Relaxed structures from a DFT study of the reaction Si2H6(g) + Cl* → SiH3* + SiH3Cl(g) (exchange with a surface group; the two bonds swap partners) at a surface Si atom on Cl-covered Si(001)-2×1

They can include metastable forms and reference structures, such as a clean host or a free molecule. Learned potentials proposed many of the starting structures, and made any amorphous part.

A slab (Cl16H38Si114), relaxed in r2SCAN+rVV10 with the first 64 atoms held:
168
Lattice="15.3748 0 0 0 15.3748 0 0 0 27.5" pbc="T T F"
H 1.922 0.789 6
H 5.766 0.789 6
H 9.609 0.789 6
H 13.453 0.789 6
H 1.922 3.055 6
H 5.766 3.055 6
H 9.609 3.055 6
H 13.453 3.055 6
H 1.922 4.633 6
H 5.766 4.633 6
H 9.609 4.633 6
H 13.453 4.633 6
H 1.922 6.899 6
H 5.766 6.899 6
H 9.609 6.899 6
H 13.453 6.899 6
H 1.922 8.476 6
H 5.766 8.476 6
H 9.609 8.476 6
H 13.453 8.476 6
H 1.922 10.742 6
H 5.766 10.742 6
H 9.609 10.742 6
H 13.453 10.742 6
H 1.922 12.32 6
H 5.766 12.32 6
H 9.609 12.32 6
H 13.453 12.32 6
H 1.922 14.586 6
H 5.766 14.586 6
H 9.609 14.586 6
H 13.453 14.586 6
Si 1.922 1.922 6.968
Si 5.766 1.922 6.968
Si 9.609 1.922 6.968
Si 13.453 1.922 6.968
Si 1.922 5.766 6.968
Si 5.766 5.766 6.968
Si 9.609 5.766 6.968
Si 13.453 5.766 6.968
Si 1.922 9.609 6.968
Si 5.766 9.609 6.968
Si 9.609 9.609 6.968
Si 13.453 9.609 6.968
Si 1.922 13.453 6.968
Si 5.766 13.453 6.968
Si 9.609 13.453 6.968
Si 13.453 13.453 6.968
Si 0 1.922 8.327
Si 3.844 1.922 8.327
Si 7.687 1.922 8.327
Si 11.531 1.922 8.327
Si 0 5.766 8.327
Si 3.844 5.766 8.327
Si 7.687 5.766 8.327
Si 11.531 5.766 8.327
Si 0 9.609 8.327
Si 3.844 9.609 8.327
Si 7.687 9.609 8.327
Si 11.531 9.609 8.327
Si 0 13.453 8.327
Si 3.844 13.453 8.327
Si 7.687 13.453 8.327
Si 11.531 13.453 8.327
Si 3.874 0 9.684
Si 7.657 0 9.684
Si 11.563 0 9.684
Si 15.344 0 9.684
Si 3.874 3.844 9.684
Si 7.657 3.844 9.684
Si 11.562 3.844 9.684
Si 15.344 3.844 9.684
Si 3.874 7.687 9.684
Si 7.657 7.687 9.684
Si 11.562 7.687 9.684
Si 15.344 7.687 9.684
Si 3.874 11.531 9.684
Si 7.657 11.531 9.684
Si 11.563 11.531 9.683
Si 15.344 11.531 9.684
Si 1.922 0.001 10.965
Si 9.61 -0.001 10.963
Si 1.922 3.844 10.964
Si 9.61 3.844 10.963
Si 1.922 7.687 10.964
Si 9.61 7.687 10.964
Si 1.922 11.531 10.965
Si 9.61 11.532 10.962
Si 5.765 0 11.119
Si 13.453 0 11.12
Si 5.765 3.843 11.118
Si 13.453 3.844 11.12
Si 5.765 7.688 11.118
Si 13.453 7.687 11.12
Si 5.765 11.532 11.118
Si 13.453 11.531 11.12
Si 1.922 1.922 12.288
Si 9.611 1.921 12.284
Si 1.921 5.765 12.287
Si 9.61 5.765 12.287
Si 1.922 9.609 12.287
Si 9.611 9.61 12.284
Si 1.922 13.453 12.287
Si 9.609 13.453 12.286
Si 5.764 1.922 12.515
Si 13.453 1.922 12.518
Si 5.764 5.765 12.515
Si 13.452 5.765 12.519
Si 5.764 9.61 12.514
Si 13.453 9.609 12.517
Si 5.765 13.453 12.516
Si 13.453 13.453 12.517
Si 0.094 1.922 13.769
Si 3.751 1.923 13.77
Si 7.78 1.92 13.762
Si 11.438 1.922 13.768
Si 0.093 5.765 13.769
Si 3.75 5.765 13.768
Si 7.778 5.765 13.764
Si 11.437 5.766 13.771
Si 0.093 9.609 13.768
Si 3.751 9.609 13.769
Si 7.78 9.612 13.761
Si 11.438 9.609 13.769
Si 0.093 13.453 13.768
Si 3.751 13.453 13.768
Si 7.78 13.453 13.767
Si 11.438 13.453 13.768
Si 0.713 0 14.981
Si 3.132 0 14.982
Si 8.399 0 14.98
Si 10.818 0 14.981
Si 0.714 3.844 14.984
Si 3.134 3.845 14.985
Si 8.396 3.842 14.975
Si 10.816 3.843 14.983
Si 0.712 7.687 14.982
Si 3.131 7.687 14.982
Si 8.396 7.69 14.971
Si 10.815 7.688 14.984
Si 0.712 11.531 14.982
Si 3.132 11.531 14.982
Si 8.399 11.531 14.98
Si 10.818 11.531 14.981
Cl 0.008 0 16.915
Cl 3.836 0.003 16.916
Cl 7.694 0.001 16.914
Cl 11.522 0 16.916
Cl 0.008 3.844 16.918
Cl 7.672 3.822 16.904
Cl 11.517 3.84 16.918
Cl 3.841 3.852 16.918
Cl 0.004 7.687 16.914
Cl 3.836 7.683 16.916
Cl 7.668 7.703 16.898
Cl 11.505 7.691 16.923
Cl 0.009 11.53 16.916
Cl 3.834 11.531 16.917
Cl 7.694 11.528 16.914
Cl 11.521 11.531 16.916
H 9.6 5.625 18.832
H 5.898 6.004 18.893
H 6.569 3.988 20.029
Si 8.89 6.157 20.02
H 8.979 7.64 20.009
Si 6.654 5.472 20.055
H 9.571 5.655 21.243
H 6.005 5.956 21.301

A slab (Cl15H35Si113), relaxed in r2SCAN+rVV10 with the first 64 atoms held:
163
Lattice="15.3748 0 0 0 15.3748 0 0 0 27.5" pbc="T T F"
H 1.922 0.789 6
H 5.766 0.789 6
H 9.609 0.789 6
H 13.453 0.789 6
H 1.922 3.055 6
H 5.766 3.055 6
H 9.609 3.055 6
H 13.453 3.055 6
H 1.922 4.633 6
H 5.766 4.633 6
H 9.609 4.633 6
H 13.453 4.633 6
H 1.922 6.899 6
H 5.766 6.899 6
H 9.609 6.899 6
H 13.453 6.899 6
H 1.922 8.476 6
H 5.766 8.476 6
H 9.609 8.476 6
H 13.453 8.476 6
H 1.922 10.742 6
H 5.766 10.742 6
H 9.609 10.742 6
H 13.453 10.742 6
H 1.922 12.32 6
H 5.766 12.32 6
H 9.609 12.32 6
H 13.453 12.32 6
H 1.922 14.586 6
H 5.766 14.586 6
H 9.609 14.586 6
H 13.453 14.586 6
Si 1.922 1.922 6.968
Si 5.766 1.922 6.968
Si 9.609 1.922 6.968
Si 13.453 1.922 6.968
Si 1.922 5.766 6.968
Si 5.766 5.766 6.968
Si 9.609 5.766 6.968
Si 13.453 5.766 6.968
Si 1.922 9.609 6.968
Si 5.766 9.609 6.968
Si 9.609 9.609 6.968
Si 13.453 9.609 6.968
Si 1.922 13.453 6.968
Si 5.766 13.453 6.968
Si 9.609 13.453 6.968
Si 13.453 13.453 6.968
Si 0 1.922 8.327
Si 3.844 1.922 8.327
Si 7.687 1.922 8.327
Si 11.531 1.922 8.327
Si 0 5.766 8.327
Si 3.844 5.766 8.327
Si 7.687 5.766 8.327
Si 11.531 5.766 8.327
Si 0 9.609 8.327
Si 3.844 9.609 8.327
Si 7.687 9.609 8.327
Si 11.531 9.609 8.327
Si 0 13.453 8.327
Si 3.844 13.453 8.327
Si 7.687 13.453 8.327
Si 11.531 13.453 8.327
Si 3.873 0 9.683
Si 7.657 0 9.684
Si 11.563 0 9.682
Si 15.344 0 9.684
Si 3.877 3.845 9.686
Si 7.657 3.843 9.683
Si 11.563 3.843 9.682
Si 15.346 3.843 9.683
Si 3.875 7.688 9.686
Si 7.656 7.687 9.685
Si 11.558 7.688 9.685
Si 15.343 7.687 9.684
Si 3.877 11.529 9.687
Si 7.656 11.531 9.684
Si 11.559 11.531 9.684
Si 15.344 11.532 9.683
Si 1.922 0.001 10.964
Si 9.612 -0.001 10.96
Si 1.923 3.845 10.964
Si 9.611 3.842 10.959
Si 1.921 7.688 10.963
Si 9.607 7.688 10.969
Si 1.922 11.533 10.963
Si 9.606 11.529 10.964
Si 5.763 0 11.116
Si 13.452 0 11.119
Si 5.769 3.849 11.125
Si 13.454 3.842 11.115
Si 5.766 7.688 11.123
Si 13.45 7.688 11.118
Si 5.77 11.525 11.126
Si 13.452 11.533 11.115
Si 1.922 1.923 12.287
Si 9.613 1.921 12.28
Si 1.922 5.767 12.287
Si 9.605 5.76 12.283
Si 1.918 9.611 12.285
Si 9.595 9.611 12.292
Si 1.921 13.454 12.287
Si 9.611 13.453 12.282
Si 5.763 1.921 12.513
Si 13.451 1.923 12.516
Si 5.776 5.772 12.529
Si 13.449 5.762 12.511
Si 5.777 9.603 12.532
Si 13.449 9.612 12.51
Si 5.764 13.453 12.514
Si 13.451 13.453 12.516
Si 0.092 1.922 13.766
Si 3.751 1.923 13.769
Si 7.781 1.916 13.754
Si 11.437 1.924 13.769
Si 0.088 5.764 13.763
Si 3.752 5.768 13.77
Si 7.796 5.785 13.782
Si 11.434 5.761 13.759
Si 0.086 9.612 13.764
Si 3.749 9.611 13.764
Si 7.789 9.582 13.804
Si 11.432 9.617 13.755
Si 0.091 13.453 13.767
Si 3.75 13.453 13.768
Si 7.78 13.455 13.759
Si 11.437 13.452 13.768
Si 0.711 0.001 14.98
Si 3.13 0 14.98
Si 8.4 -0.001 14.975
Si 10.818 0.001 14.979
Si 0.708 3.845 14.979
Si 3.127 3.846 14.981
Si 8.388 3.839 14.962
Si 10.808 3.846 14.981
Si 0.699 7.688 14.974
Si 3.114 7.692 14.972
Si 10.822 7.691 14.957
Si 0.708 11.531 14.98
Si 3.128 11.531 14.98
Si 8.393 11.534 14.973
Si 10.813 11.532 14.98
Si 8.41 7.676 15.065
Cl 0.007 0.002 16.915
Cl 3.833 -0.001 16.915
Cl 7.693 0.002 16.909
Cl 11.519 0.003 16.915
Cl -0.001 3.844 16.912
Cl 7.64 3.808 16.886
Cl 3.822 3.854 16.921
Cl 11.493 3.857 16.925
Cl 0.019 7.686 16.916
Cl 3.776 7.715 16.924
Cl 11.634 7.712 16.861
Cl 0.007 11.531 16.916
Cl 3.829 11.527 16.917
Cl 11.506 11.529 16.92
Cl 7.673 11.573 16.906
Si 7.956 7.513 17.369
H 6.546 7.128 17.605
H 8.867 6.466 17.884
H 8.265 8.811 18.012
